Crystal record: Cs3Cl2I (P-6m2)

Cs3Cl2I was built from Tl3Cl2I (P-6m2; itself a randomly generated crystal) by replacing Tl by Cs.

How was it computed?
Structure relaxed by PBE in the program VASP. Also run on that structure: the hybrid HSE06@PBE (GPAW). Relaxed separately: the machine-learned potential MACE-MPA-0.

Computing times, on virtual CPUs of a shared server
Method | k-points | One run
PBE (VASP) | 7×7×2 | not given
HSE06@PBE (GPAW) | 4×4×1 | 77 s on 2 CPUs
MACE-MPA-0 | n/a | under 1 s on 1 CPU
One run is the wall time to compute the 6-atom cell from scratch, at fixed geometry with those k-points, plus any analysis of its bands, orbitals and charges, which differs between methods.

Spin-orbit coupling is left out of the properties listed below, though the crystal holds I. The formation energy's elemental references include the I2 molecule.

Where are the atoms?
The crystal is hexagonal (P-6m2). Its primitive cell in extended XYZ format, in Å:
6
Lattice="5.0016 0 0 -2.5008 4.3315 0 0 0 13.5884" pbc="T T T"
Cl 0 2.888 4.642
Cl 0 2.888 8.946
I 0 0 0
Cs 2.501 1.444 2.531
Cs 2.501 1.444 6.794
Cs 2.501 1.444 11.057

What does the calculation predict?
Property | Method and value
Band gap (eV) | PBE gives 3.69, HSE06@PBE gives 4.61
Formation energy (eV/atom) | PBE gives −1.844, MACE-MPA-0 gives −1.899
Volume per atom (Å³) | PBE gives 49.06, MACE-MPA-0 gives 48.31
Bulk modulus (GPa) | MACE-MPA-0 gives 12
Harmonic-mean electron mass (m_e) | PBE gives 0.415
Harmonic-mean hole mass (m_e) | PBE gives 2.25

In PBE the gap is direct; the valence edge is mainly I p; the conduction edge is mainly Cs s and Cl s.

What is known of its stability?
At 0 K, MACE-MPA-0 finds no imaginary vibration in a supercell of 24 atoms.